Relaxed point defects in CdGa2O4 (Fd-3m)

Each is one defect in a periodic cell, named by the atoms that it adds and removes. Nearby atoms may have rearranged, and its site needn't be the most stable one. Unless it was free, the lattice is the bulk crystal's, which may come from another functional.

Cd in place of one O atom (Cd13Ga24O47, charge +2), loosely relaxed in r2SCAN:
84
Lattice="-8.6135 -4.3067 4.3067 -4.3067 4.3067 8.6135 -4.3067 8.6135 -4.3067" pbc="T T T"
Ga -4.288 6.487 -2.099
Ga -6.471 8.656 -2.085
O -6.26 6.678 -1.974
O -4.421 6.676 -0.131
O -6.264 8.51 -0.112
Ga -2.193 2.207 -0.003
O -10.587 4.253 -0.041
Ga -8.561 4.355 0.043
Ga -6.4 6.501 0.024
O -4.139 1.962 0.17
O -6.576 4.514 0.195
Cd -12.717 4.588 0.219
O -8.391 6.359 0.197
Cd -7.527 1.081 1.087
Cd -7.522 9.728 1.124
Cd -11.107 5.873 1.859
O -4.128 0.138 2.006
O -10.938 2.025 2.003
O -2.311 2.006 2.006
O -8.418 4.523 2.043
O -6.515 6.342 2.038
Ga -4.297 2.14 2.176
Ga -6.406 4.319 2.18
Ga -8.412 6.519 2.181
O -8.813 -0.134 2.28
O -6.291 2.323 2.296
O -4.438 4.134 2.339
O -8.842 8.449 2.284
O -12.977 4.26 2.356
Cd -5.372 -1.093 3.244
Cd -9.709 3.273 3.232
Cd -5.328 7.587 3.314
O -10.66 -0.133 4.127
O -8.818 6.651 4.123
O -10.657 8.45 4.099
O -8.787 -1.963 4.153
Ga -6.507 2.14 4.243
O -4.487 2.292 4.184
O -6.305 4.143 4.179
Ga -8.66 0.021 4.279
Ga -4.306 4.284 4.333
Ga -8.646 8.674 4.291
O -6.664 0.142 4.409
O -8.514 2 4.429
Ga -12.898 4.358 4.386
O -6.671 8.818 4.438
O -10.896 4.526 4.525
Ga -10.757 6.523 4.535
O -8.487 10.738 4.453
O -12.742 6.36 4.552
Cd -11.855 1.081 5.412
Cd -7.571 5.391 5.371
Cd -11.815 9.729 5.422
O -6.738 1.92 6.205
O -8.532 0.139 6.274
O -8.503 8.817 6.267
Ga -6.539 0.012 6.4
Ga -8.699 2.139 6.435
O -12.745 4.513 6.369
O -4.165 4.457 6.411
O -10.903 6.341 6.43
Ga -6.494 8.632 6.446
Ga -10.762 4.316 6.537
Ga -12.917 6.501 6.546
Ga -15.028 8.652 6.472
O -8.763 4.143 6.636
O -6.34 6.637 6.601
O -10.645 2.321 6.651
O -14.915 6.673 6.679
O -13.054 8.51 6.677
Cd -5.597 3.077 7.345
Cd -9.697 -1.091 7.573
Cd -9.625 7.591 7.615
O -8.755 2.291 8.454
O -10.599 4.133 8.504
O -13.07 6.673 8.521
Ga -10.762 2.141 8.644
Ga -8.605 4.283 8.633
Ga -15.037 6.487 8.652
O -10.934 0.14 8.814
O -12.77 1.962 8.8
O -6.525 4.459 8.778
O -10.937 2.003 10.63
Ga -12.945 2.205 10.745

Cd in place of one O atom (Cd13Ga24O47, charge +4), loosely relaxed in r2SCAN:
84
Lattice="-8.6135 -4.3067 4.3067 -4.3067 4.3067 8.6135 -4.3067 8.6135 -4.3067" pbc="T T T"
Ga -4.279 6.401 -2.152
Ga -6.472 8.616 -2.097
O -6.233 6.638 -2.016
O -4.386 6.635 -0.195
O -10.496 4.165 -0.12
O -6.235 8.468 -0.133
Ga -2.194 2.19 0.026
Ga -8.536 4.328 0.032
Ga -6.377 6.466 -0.015
O -4.129 1.983 0.223
Cd -12.527 4.497 0.198
O -6.56 4.495 0.182
O -8.388 6.333 0.193
Cd -7.522 1.077 1.121
Cd -7.504 9.692 1.087
O -4.118 0.158 2.041
O -10.931 1.974 1.962
O -2.24 2.003 2.048
O -8.404 4.508 2.03
O -6.451 6.324 1.999
Cd -12.335 6.371 2.063
Ga -8.328 6.455 2.14
Ga -4.289 2.148 2.216
Ga -6.381 4.309 2.164
O -8.86 8.367 2.217
O -8.789 -0.157 2.322
O -6.287 2.324 2.322
O -12.992 4.252 2.317
O -4.409 4.132 2.376
Cd -9.718 3.259 3.178
Cd -5.357 -1.07 3.279
Cd -5.279 7.591 3.261
O -8.833 6.582 4.035
O -10.644 8.378 4.018
O -10.633 -0.153 4.151
Ga -6.52 2.193 4.247
O -4.494 2.317 4.228
O -6.321 4.174 4.173
O -8.742 -1.983 4.262
Ga -8.659 0.057 4.273
O -12.665 6.358 4.325
Ga -8.61 8.618 4.251
Ga -12.867 4.285 4.355
Ga -4.355 4.326 4.375
O -6.652 8.758 4.411
O -8.475 10.666 4.402
O -6.652 0.16 4.474
O -8.542 1.996 4.476
O -10.872 4.521 4.491
Ga -10.687 6.472 4.58
Cd -11.858 1.073 5.411
Cd -7.551 5.424 5.389
Cd -11.793 9.708 5.367
O -6.77 2.037 6.222
O -8.488 8.736 6.223
O -8.44 0.005 6.331
O -12.735 4.541 6.294
Ga -6.443 0.221 6.409
O -10.909 6.347 6.423
Ga -6.475 8.593 6.446
Ga -8.716 2.227 6.451
Ga -10.759 4.321 6.533
O -4.162 4.482 6.458
Ga -12.894 6.498 6.539
Ga -14.987 8.664 6.503
O -14.871 6.64 6.609
O -13.007 8.475 6.621
O -10.648 2.32 6.663
O -8.775 4.2 6.651
O -6.297 6.608 6.656
Cd -5.61 3.15 7.412
Cd -9.607 7.566 7.629
Cd -9.94 -0.94 7.709
O -8.759 2.305 8.452
O -10.601 4.159 8.505
O -13.032 6.629 8.494
Ga -14.988 6.418 8.604
Ga -10.783 2.208 8.686
Ga -8.61 4.312 8.663
O -12.787 2.004 8.825
O -6.539 4.48 8.815
O -11.007 0.246 8.907
O -10.93 2.034 10.68
Ga -12.92 2.197 10.761

Cd in place of one O atom (Cd13Ga24O47, charge +3, atomic moments summing to 0.7 μB), loosely relaxed in r2SCAN:
84
Lattice="-8.6135 -4.3067 4.3067 -4.3067 4.3067 8.6135 -4.3067 8.6135 -4.3067" pbc="T T T"
Ga -4.289 6.485 -2.106
O -6.259 6.688 -1.983
O -4.424 6.678 -0.138
O -6.263 8.517 -0.124
Ga -2.21 2.222 -0.009
O -10.588 4.254 0.007
Ga -8.561 4.355 0.037
Ga -6.395 6.503 0.014
O -4.149 1.965 0.17
O -6.597 4.513 0.214
Cd -12.728 4.651 0.215
O -8.397 6.368 0.212
Cd -7.526 1.078 1.078
Cd -7.521 9.74 1.115
O -4.141 0.141 2.004
O -10.94 2.022 2
O -2.316 2.005 2.002
Cd -10.948 5.467 1.992
O -6.49 6.341 2.036
O -8.497 4.558 2.059
Ga -2.186 0.048 2.212
Ga -4.305 2.141 2.173
Ga -6.403 4.318 2.187
Ga -8.353 6.555 2.178
O -8.817 -0.122 2.28
O -6.311 2.327 2.3
O -4.443 4.129 2.337
O -8.871 8.442 2.263
O -12.936 4.256 2.355
Cd -5.377 -1.098 3.236
Cd -9.668 3.165 3.274
Cd -5.308 7.605 3.316
O -8.806 -1.942 4.136
O -10.665 -0.121 4.126
O -8.842 6.654 4.096
O -10.676 8.444 4.07
Ga -6.494 2.141 4.245
O -4.494 2.295 4.183
O -6.316 4.152 4.169
Ga -8.656 -0.001 4.29
Ga -4.308 4.29 4.327
Ga -8.651 8.685 4.286
O -6.65 0.119 4.443
Ga -12.905 4.359 4.382
O -10.883 4.561 4.445
O -6.682 8.814 4.424
O -8.485 1.96 4.458
O -12.727 6.37 4.546
O -8.488 10.736 4.452
Ga -10.761 6.558 4.588
Cd -11.866 1.08 5.416
Cd -7.576 5.401 5.365
Cd -11.826 9.739 5.421
O -6.734 1.965 6.207
O -8.497 0.119 6.295
O -12.728 4.515 6.346
O -8.517 8.815 6.256
Ga -6.538 0.088 6.402
Ga -8.696 2.142 6.448
O -4.161 4.469 6.408
Ga -6.498 8.629 6.444
Ga -10.755 4.317 6.538
O -10.902 6.34 6.451
Ga -12.924 6.505 6.548
O -10.641 2.326 6.631
O -8.773 4.152 6.624
O -6.351 6.645 6.592
O -14.922 6.688 6.682
O -13.066 8.518 6.679
Cd -5.578 3.098 7.361
Cd -9.705 -1.097 7.566
Cd -9.624 7.606 7.633
O -8.756 2.296 8.448
O -10.603 4.13 8.498
O -13.078 6.675 8.518
Ga -10.766 2.143 8.636
Ga -8.611 4.29 8.63
Ga -15.045 6.483 8.651
O -10.936 0.143 8.8
O -12.77 1.965 8.793
O -6.532 4.469 8.781
O -10.94 2.005 10.625
Ga -12.952 2.22 10.733
Ga -10.731 0.048 10.756

Cd in place of one Ga atom (Cd13Ga23O48, charge -1), relaxed in r2SCAN:
84
Lattice="-8.6135 -4.3067 4.3067 -4.3067 4.3067 8.6135 -4.3067 8.6135 -4.3067" pbc="T T T"
Ga -4.246 6.517 -2.095
Ga -6.466 8.613 -2.141
O -6.281 6.622 -1.996
O -10.545 4.191 -0.186
O -4.482 6.653 -0.096
O -6.348 8.455 -0.14
Ga -2.152 2.151 -0.002
Ga -8.562 4.307 -0.05
Ga -6.458 6.461 -0.001
O -6.569 4.466 0.14
O -8.435 6.269 0.095
O -4.149 1.994 0.156
Cd -11.897 5.286 1.021
Cd -7.55 1.082 1.079
Cd -7.549 9.703 1.115
O -8.427 4.423 1.932
O -4.156 0.153 1.998
O -2.315 1.998 1.999
O -6.636 6.298 1.995
O -10.847 2.081 2.073
Ga -6.45 4.308 2.14
Ga -8.671 6.404 2.094
O -8.871 8.348 2.066
Ga -10.715 0.067 2.202
Ga -4.305 2.154 2.153
O -10.683 6.534 2.235
O -8.726 -0.162 2.343
O -6.295 2.309 2.307
O -4.453 4.154 2.308
O -13.103 4.192 2.373
Cd -5.384 -1.081 3.244
Cd -5.421 7.523 3.242
Cd -9.631 3.328 3.287
O -8.875 6.356 4.043
O -10.853 8.348 4.047
O -8.776 -2.02 4.141
O -6.299 4.154 4.149
O -10.575 -0.162 4.191
O -4.461 2.313 4.151
Ga -10.824 6.404 4.248
Ga -8.61 -0.001 4.308
Ga -6.458 2.154 4.308
Ga -4.304 4.307 4.306
Cd -8.61 8.611 4.309
O -6.645 0.161 4.423
Ga -12.968 4.307 4.356
O -8.446 2.019 4.472
O -10.986 4.423 4.491
O -12.823 6.268 4.483
O -6.367 8.879 4.568
O -8.348 10.868 4.57
Cd -11.839 1.082 5.368
Cd -7.534 5.405 5.384
Cd -11.802 9.704 5.37
O -8.495 0.162 6.272
O -6.612 1.979 6.305
O -12.778 4.466 6.349
O -4.148 4.46 6.301
O -10.922 6.298 6.281
Ga -6.505 -0.065 6.413
Ga -8.609 2.154 6.46
Ga -10.777 4.307 6.468
Ga -12.918 6.46 6.459
Ga -15.059 8.613 6.451
O -10.611 2.309 6.623
O -8.768 4.154 6.619
O -14.915 6.622 6.638
O -6.302 6.637 6.615
O -13.059 8.455 6.57
O -8.35 8.88 6.551
Cd -9.673 -1.082 7.533
Cd -5.38 3.208 7.538
Cd -9.675 7.523 7.498
O -13.014 6.653 8.436
O -8.768 2.313 8.457
O -10.61 4.154 8.465
Ga -10.765 2.153 8.613
Ga -8.612 4.307 8.614
Ga -15.014 6.516 8.672
O -10.92 0.153 8.761
O -12.763 1.994 8.769
O -6.617 4.459 8.77
O -10.918 1.998 10.603
Ga -12.919 2.153 10.766

Ga in place of one O atom (Cd12Ga25O47, charge +1), loosely relaxed in r2SCAN:
84
Lattice="-8.6135 -4.3067 4.3067 -4.3067 4.3067 8.6135 -4.3067 8.6135 -4.3067" pbc="T T T"
Ga -4.27 6.484 -2.181
Ga -6.468 8.546 -2.196
O -6.291 6.556 -2.057
O -4.464 6.607 -0.199
O -6.36 8.37 -0.216
O -10.586 4.179 -0.15
Ga -6.437 6.411 -0.093
Ga -2.171 2.101 -0.017
Ga -8.597 4.293 -0.031
O -6.613 4.426 0.141
O -8.425 6.26 0.141
O -4.194 1.96 0.151
Cd -7.447 9.728 0.99
Cd -7.588 1.065 1.059
Cd -11.668 5.478 1.094
O -6.469 6.27 1.937
O -4.198 0.109 1.99
O -2.368 1.899 1.951
O -10.871 1.976 2.039
O -8.452 4.502 2.021
Ga -4.352 2.083 2.141
Ga -6.408 4.287 2.106
Ga -8.355 6.449 2.119
O -8.737 8.324 2.123
Ga -10.75 0.007 2.187
O -8.774 -0.159 2.341
O -6.345 2.307 2.279
O -13.072 4.129 2.262
O -4.417 4.099 2.315
Ga -11.942 6.914 3.087
Cd -5.356 7.543 3.248
Cd -5.392 -1.1 3.282
Cd -9.67 3.235 3.255
O -10.355 8.982 3.938
O -8.789 -2.045 4.134
O -4.505 2.291 4.144
O -6.33 4.167 4.086
O -8.573 6.65 4.105
O -10.595 -0.201 4.235
Ga -6.52 2.202 4.235
Ga -8.608 -0.062 4.316
Ga -12.992 4.294 4.257
Ga -4.361 4.302 4.338
Ga -8.515 8.688 4.304
O -13.266 6.294 4.365
O -6.623 0.2 4.476
O -8.529 1.919 4.528
O -6.573 8.782 4.462
O -8.332 10.673 4.469
O -10.947 4.376 4.55
Ga -10.382 6.289 4.614
Cd -11.889 1.094 5.345
Cd -11.847 9.612 5.322
Cd -7.47 5.304 5.463
O -6.644 2.214 6.205
O -12.839 4.491 6.247
O -4.203 4.454 6.316
O -8.432 8.769 6.291
Ga -6.248 0.364 6.38
O -10.959 6.24 6.429
Ga -12.997 6.472 6.393
O -8.325 0.081 6.495
Ga -8.646 2.195 6.493
Ga -10.864 4.216 6.524
O -8.85 4.157 6.607
O -6.336 6.638 6.629
O -13.082 8.437 6.581
O -10.649 2.224 6.674
O -14.961 6.626 6.65
Cd -10.172 -0.828 7.287
Cd -9.653 7.546 7.533
Cd -5.353 3.208 7.619
O -13.074 6.631 8.439
O -8.79 2.306 8.463
O -10.67 4.107 8.481
Ga -8.659 4.291 8.624
Ga -15.023 6.481 8.646
Ga -10.792 2.148 8.687
O -6.67 4.429 8.739
O -12.801 1.989 8.802
O -10.983 0.184 8.854
O -10.942 1.994 10.657
Ga -10.81 0 10.809
Ga -12.943 2.137 10.79

Ga in place of one O atom (Cd12Ga25O47, charge +3), loosely relaxed in r2SCAN:
84
Lattice="-8.6135 -4.3067 4.3067 -4.3067 4.3067 8.6135 -4.3067 8.6135 -4.3067" pbc="T T T"
Ga -4.232 6.491 -2.107
O -6.203 6.731 -2.009
O -4.399 6.703 -0.152
O -6.213 8.552 -0.177
Ga -2.196 2.211 -0.023
Ga -6.365 6.521 0.014
Ga -8.537 4.379 0.058
O -4.135 1.954 0.159
O -10.557 4.301 0.239
O -6.563 4.533 0.187
Cd -12.736 4.632 0.185
O -8.361 6.382 0.203
Cd -7.523 1.083 1.071
Cd -7.489 9.732 1.12
Ga -10.985 5.392 1.931
O -4.173 0.132 1.992
O -10.891 1.985 2.019
O -2.31 1.981 1.988
O -6.488 6.359 2.024
O -8.411 4.541 2.071
Ga -2.258 0.04 2.195
Ga -4.308 2.143 2.16
Ga -6.388 4.326 2.175
Ga -8.382 6.529 2.179
O -8.796 -0.14 2.267
O -6.295 2.325 2.288
O -4.43 4.129 2.318
O -8.859 8.435 2.253
O -12.649 4.299 2.36
Cd -5.386 -1.127 3.246
Cd -9.651 3.211 3.262
Cd -5.298 7.599 3.308
O -8.794 -1.955 4.127
O -10.652 -0.139 4.122
O -8.813 6.659 4.103
O -10.663 8.437 4.057
Ga -6.485 2.132 4.232
O -4.471 2.282 4.173
O -6.289 4.141 4.167
Ga -8.644 -0.005 4.275
Ga -4.301 4.28 4.307
Ga -8.634 8.672 4.283
O -6.642 0.113 4.432
O -8.481 1.961 4.438
Ga -12.855 4.381 4.376
O -6.666 8.819 4.417
O -10.84 4.541 4.506
Ga -10.737 6.529 4.533
O -8.454 10.757 4.461
O -12.712 6.382 4.55
Cd -11.849 1.084 5.396
Cd -7.566 5.384 5.352
Cd -11.795 9.732 5.427
O -6.727 1.953 6.191
O -8.487 0.113 6.277
O -12.73 4.532 6.349
O -8.497 8.822 6.251
Ga -6.527 0.069 6.391
Ga -8.688 2.132 6.434
O -4.14 4.45 6.403
O -10.893 6.358 6.427
Ga -6.478 8.612 6.437
Ga -10.742 4.325 6.527
Ga -12.901 6.521 6.549
O -10.631 2.323 6.625
O -8.752 4.141 6.629
O -6.338 6.629 6.581
O -14.923 6.727 6.709
O -13.088 8.551 6.701
Cd -5.571 3.064 7.352
Cd -9.679 -1.124 7.535
Cd -9.607 7.6 7.614
O -8.746 2.283 8.448
O -10.603 4.128 8.487
O -13.065 6.702 8.516
Ga -10.759 2.14 8.612
Ga -8.616 4.281 8.616
Ga -15.021 6.488 8.679
O -10.926 0.131 8.753
O -12.759 1.953 8.786
O -6.519 4.45 8.782
O -10.931 1.982 10.611
Ga -10.722 0.041 10.675
Ga -12.942 2.209 10.725

Ga in place of one O atom (Cd12Ga25O47, charge +5), loosely relaxed in r2SCAN:
84
Lattice="-8.6135 -4.3067 4.3067 -4.3067 4.3067 8.6135 -4.3067 8.6135 -4.3067" pbc="T T T"
Ga -4.3 6.285 -2.239
O -6.236 6.612 -2.098
Ga -6.513 8.553 -2.127
O -4.423 6.727 -0.362
O -6.271 8.446 -0.179
O -10.409 4.08 -0.131
Ga -6.402 6.468 -0.065
Ga -2.213 2.17 0.019
Ga -8.476 4.277 0.035
O -6.496 4.493 0.181
O -8.369 6.288 0.172
O -4.134 2.026 0.279
Cd -12.297 4.635 0.312
Cd -7.47 9.693 1.074
Cd -7.5 1.054 1.19
O -10.921 1.946 1.988
O -8.355 4.473 2.028
O -6.418 6.314 1.973
O -4.131 0.2 2.069
O -2.156 2.075 2.104
Ga -8.311 6.428 2.113
Ga -10.744 -0.033 2.173
Ga -6.353 4.317 2.182
O -8.82 8.339 2.207
Ga -4.321 2.158 2.259
O -13.091 4.519 2.282
O -8.748 -0.208 2.407
O -6.28 2.349 2.361
O -4.315 4.163 2.393
Cd -9.672 3.232 3.186
Cd -5.34 -1.073 3.322
Cd -5.252 7.571 3.26
O -8.832 6.532 3.996
O -10.581 8.367 4.035
O -12.65 6.351 4.137
O -6.28 4.18 4.203
Ga -8.574 8.555 4.242
O -10.611 -0.143 4.256
Ga -8.583 0.002 4.334
Ga -6.486 2.194 4.312
O -4.479 2.328 4.25
Ga -12.882 4.342 4.29
O -6.611 8.71 4.449
O -8.427 10.623 4.414
O -8.807 -2.013 4.489
O -6.611 0.193 4.498
Ga -4.318 4.306 4.456
O -10.879 4.466 4.482
Ga -10.719 6.439 4.474
O -8.52 1.967 4.561
Cd -12.03 1.207 5.227
Cd -11.829 9.647 5.297
Cd -7.523 5.466 5.373
O -12.762 4.53 6.238
O -8.451 8.658 6.239
O -6.759 2.005 6.327
O -10.95 6.333 6.335
O -8.33 -0.328 6.361
Ga -6.416 0.152 6.44
Ga -8.66 2.401 6.464
Ga -10.798 4.334 6.5
O -4.12 4.477 6.51
Ga -14.929 8.6 6.496
Ga -8.843 -2.165 6.62
O -10.629 2.246 6.642
Ga -12.898 6.48 6.551
O -14.846 6.59 6.632
O -12.959 8.437 6.631
O -8.809 4.29 6.653
O -6.261 6.602 6.696
Cd -10.45 -0.099 6.955
Cd -5.536 3.164 7.518
Cd -9.656 7.493 7.584
O -8.771 2.347 8.45
O -10.63 4.156 8.481
O -12.981 6.567 8.506
Ga -14.955 6.374 8.617
Ga -8.638 4.356 8.68
Ga -10.768 2.217 8.76
O -6.61 4.491 8.825
O -10.935 0.186 8.928
O -12.756 1.99 8.854
O -10.908 2.009 10.73
Ga -12.896 2.161 10.782

Ga in place of one O atom (Cd12Ga25O47, charge -1), loosely relaxed in r2SCAN:
84
Lattice="-8.6135 -4.3067 4.3067 -4.3067 4.3067 8.6135 -4.3067 8.6135 -4.3067" pbc="T T T"
Ga -4.31 6.477 -2.103
Ga -6.47 8.614 -2.081
O -6.321 6.619 -1.95
O -10.501 4.136 -0.202
O -4.446 6.619 -0.106
O -6.306 8.468 -0.082
Ga -2.176 2.19 -0.027
Ga -8.54 4.316 0.014
Ga -6.421 6.484 0.025
O -6.543 4.506 0.136
O -4.122 1.961 0.171
O -8.427 6.314 0.234
Cd -12.43 4.819 0.492
Cd -7.503 1.1 1.132
Cd -7.546 9.712 1.132
Ga -10.967 6.215 1.95
O -4.126 0.126 2.033
O -10.934 2.029 1.986
O -2.293 1.999 2.01
O -8.285 4.431 2.005
O -6.491 6.307 2.029
Ga -6.339 4.313 2.128
O -8.847 -0.124 2.211
Ga -4.257 2.145 2.182
O -6.217 2.359 2.241
O -4.377 4.152 2.335
Ga -8.404 6.449 2.271
O -8.694 8.408 2.349
O -13.133 4.13 2.412
Cd -9.793 3.433 3.124
Cd -5.392 -1.094 3.315
Cd -5.347 7.562 3.329
O -8.85 -1.901 4.069
O -10.705 -0.121 4.074
Ga -8.709 0.101 4.207
O -6.753 0.3 4.171
Ga -6.525 2.198 4.21
O -4.458 2.299 4.167
O -6.245 4.149 4.154
O -8.664 6.631 4.238
O -10.568 8.397 4.193
Ga -4.26 4.275 4.338
Ga -8.626 8.661 4.292
O -8.549 2.135 4.377
Ga -12.911 4.313 4.378
O -6.641 8.832 4.437
O -12.702 6.305 4.492
Ga -10.648 6.421 4.477
O -8.456 10.742 4.464
O -10.928 4.395 4.643
Cd -11.79 1.108 5.412
Cd -7.508 5.295 5.416
Cd -11.774 9.69 5.36
O -8.716 0.284 6.169
O -6.7 1.926 6.205
Ga -6.59 -0.028 6.295
O -8.487 8.829 6.277
Ga -8.702 2.188 6.396
O -12.785 4.506 6.382
O -4.132 4.454 6.388
O -10.884 6.301 6.403
Ga -6.504 8.638 6.416
Ga -12.886 6.484 6.496
Ga -14.996 8.616 6.456
Ga -10.793 4.301 6.577
O -14.866 6.626 6.609
O -6.346 6.635 6.574
O -12.997 8.47 6.617
O -10.668 2.341 6.711
O -8.764 4.141 6.674
Cd -5.504 3.119 7.417
Cd -9.609 -1.093 7.525
Cd -9.605 7.557 7.563
O -8.742 2.294 8.463
O -10.583 4.147 8.54
O -13.016 6.624 8.478
Ga -15.017 6.478 8.613
Ga -10.726 2.138 8.668
Ga -8.58 4.273 8.657
O -10.883 0.121 8.799
O -12.742 1.958 8.8
O -6.536 4.455 8.785
O -10.903 1.997 10.63
Ga -12.944 2.188 10.744

Ga in place of one O atom (Cd12Ga25O47, charge -3), loosely relaxed in r2SCAN:
84
Lattice="-8.6135 -4.3067 4.3067 -4.3067 4.3067 8.6135 -4.3067 8.6135 -4.3067" pbc="T T T"
Ga -4.271 6.489 -2.103
Ga -6.497 8.573 -2.124
O -6.258 6.605 -2.04
O -10.539 4.117 -0.215
O -8.311 6.183 -0.12
Ga -6.421 6.393 -0.077
O -4.473 6.586 -0.106
O -6.36 8.376 -0.133
Ga -2.192 2.136 -0.029
Ga -8.545 4.271 -0.045
O -6.477 4.42 0.091
O -4.151 1.961 0.162
Cd -12.153 5.062 0.787
Cd -7.479 9.737 1.013
Cd -7.553 1.104 1.173
O -8.274 4.274 1.884
O -4.173 0.104 2.043
O -2.313 1.975 2.008
O -6.604 6.279 1.955
O -10.88 2.041 2.055
Ga -6.36 4.283 2.061
Ga -10.832 6.527 2.118
Ga -10.775 0.024 2.161
Ga -4.27 2.125 2.175
O -6.21 2.336 2.233
Ga -8.515 6.469 2.154
O -8.829 -0.169 2.271
O -4.394 4.161 2.311
Ga -10.661 8.8 2.269
O -13.154 4.117 2.401
O -8.656 8.738 2.445
Cd -9.792 3.559 3.153
Cd -5.498 7.464 3.327
Cd -5.463 -1.116 3.427
O -8.866 -1.986 4.075
O -10.674 -0.172 4.105
O -4.485 2.315 4.146
O -6.276 4.176 4.111
O -6.775 0.347 4.158
Ga -6.558 2.231 4.213
Ga -8.671 0.072 4.27
Ga -4.275 4.277 4.303
O -8.635 6.748 4.273
O -10.498 8.681 4.324
O -8.545 2.201 4.392
Ga -12.981 4.271 4.394
Ga -10.786 6.497 4.435
Ga -8.571 8.694 4.365
O -6.577 8.843 4.516
O -8.392 10.764 4.549
O -13.053 6.185 4.627
O -11.059 4.267 4.67
Cd -11.764 1.103 5.387
Cd -7.568 5.304 5.377
Cd -11.924 9.739 5.457
O -8.817 0.35 6.158
O -6.702 2.052 6.252
O -4.166 4.429 6.32
O -10.981 6.279 6.343
Ga -8.734 2.23 6.384
Ga -15.062 8.574 6.443
O -8.418 8.84 6.358
O -12.856 4.422 6.465
Ga -13.018 6.393 6.518
Ga -10.884 4.285 6.582
O -6.356 6.596 6.579
O -13.073 8.376 6.578
O -10.715 2.341 6.735
O -8.833 4.176 6.664
O -14.979 6.606 6.681
Cd -9.611 7.474 7.441
Cd -9.514 -1.119 7.477
Cd -5.41 3.146 7.527
O -8.794 2.315 8.457
O -10.629 4.161 8.549
O -13.043 6.591 8.466
Ga -10.765 2.126 8.674
Ga -8.637 4.278 8.666
Ga -15.04 6.489 8.666
O -10.896 0.104 8.769
O -12.778 1.962 8.793
O -6.62 4.428 8.772
O -10.931 1.977 10.631
Ga -12.965 2.135 10.752

Ga in place of one O atom (Cd12Ga25O47, charge +2, atomic moments summing to 0.7 μB), loosely relaxed in r2SCAN:
84
Lattice="-8.6135 -4.3067 4.3067 -4.3067 4.3067 8.6135 -4.3067 8.6135 -4.3067" pbc="T T T"
Ga -4.3 6.418 -2.164
Ga -6.489 8.571 -2.152
O -6.299 6.578 -2.012
O -10.521 4.092 -0.198
O -4.436 6.599 -0.175
O -6.287 8.433 -0.164
Ga -2.193 2.166 0.001
Ga -8.563 4.294 -0.007
Ga -6.421 6.438 -0.03
O -4.17 1.99 0.193
O -6.598 4.456 0.167
O -8.44 6.296 0.177
Cd -12.053 5.048 0.712
Cd -7.51 9.68 1.046
Cd -7.541 1.087 1.096
O -4.17 0.137 2.024
O -10.918 1.993 1.974
O -2.329 1.953 1.997
O -8.439 4.47 2.007
O -6.517 6.295 1.979
Ga -8.418 6.43 2.131
Ga -10.761 0.008 2.164
Ga -4.332 2.126 2.187
Ga -6.417 4.295 2.152
O -8.775 -0.125 2.331
O -6.318 2.315 2.331
O -13.094 4.105 2.306
O -8.777 8.383 2.252
O -4.438 4.128 2.357
Ga -11.971 6.752 2.477
Cd -9.693 3.221 3.223
Cd -5.321 7.569 3.212
Cd -5.395 -1.072 3.287
O -8.812 -1.961 4.142
O -8.74 6.588 4.071
O -10.577 8.413 4.082
O -10.624 -0.144 4.178
O -4.489 2.322 4.2
O -6.33 4.172 4.154
Ga -8.635 0.014 4.303
Ga -6.498 2.207 4.29
Ga -12.908 4.271 4.285
O -12.743 6.363 4.299
Ga -8.55 8.613 4.289
Ga -4.36 4.337 4.359
O -6.594 8.756 4.441
O -8.433 10.603 4.424
O -6.621 0.207 4.507
O -8.505 1.976 4.538
O -10.9 4.484 4.485
Ga -10.595 6.422 4.522
Cd -11.822 9.676 5.337
Cd -11.871 1.073 5.405
Cd -7.527 5.386 5.424
O -12.772 4.526 6.241
O -6.667 2.097 6.32
O -8.456 8.743 6.263
O -8.41 0.011 6.39
Ga -6.324 0.261 6.434
O -4.155 4.493 6.364
O -10.934 6.326 6.359
Ga -8.664 2.221 6.494
Ga -10.796 4.29 6.505
Ga -12.927 6.491 6.47
Ga -15.054 8.634 6.467
O -8.811 4.187 6.634
O -14.894 6.616 6.57
O -6.326 6.641 6.629
O -13.047 8.458 6.588
O -10.637 2.302 6.651
Cd -10.037 -0.999 7.57
Cd -5.391 3.26 7.57
Cd -9.642 7.558 7.575
O -13.046 6.604 8.439
O -8.786 2.311 8.463
O -10.633 4.156 8.476
Ga -8.633 4.314 8.642
Ga -15.026 6.416 8.588
Ga -10.793 2.199 8.669
O -10.983 0.236 8.849
O -12.792 2.023 8.801
O -6.637 4.466 8.782
O -10.935 2.025 10.659
Ga -12.939 2.192 10.765
